Relaxed structures from a DFT study of gaseous IrOBr4; name: tetrabromooxoiridium

They can include metastable forms and fragments. An ion may have rearranged or come apart. Learned potentials proposed many of the starting structures.

The neutral form of IrOBr4 (4 Br, 1 Ir and 1 O atoms, doublet), relaxed in ωB97X-D3(BJ):
6
pbc="F F F"
Ir -0.027 0.07 -0.128
O -0.34 0.855 -1.576
Br -0.094 1.373 1.811
Br -2.355 -0.526 0.318
Br 2.387 0.447 -0.171
Br 0.43 -2.219 -0.254

The cation of IrOBr4 (4 Br, 1 Ir and 1 O atoms, charge +1, singlet), relaxed in ωB97X-D3(BJ):
6
pbc="F F F"
Ir 0.099 0.789 0.231
O 1.07 2.028 -0.237
Br -0.409 0.618 2.507
Br 0.493 -2.334 -1.823
Br -1.851 0.5 -1.001
Br 0.599 -1.601 0.323

The anion of IrOBr4 (4 Br, 1 Ir and 1 O atoms, charge -1, triplet), relaxed in ωB97X-D3(BJ):
6
pbc="F F F"
Ir 0.005 -0.011 0.02
O -0.334 0.822 -1.448
Br -0.207 1.85 1.595
Br -2.27 -0.691 0.615
Br 2.433 0.287 0.098
Br 0.373 -2.257 -0.88
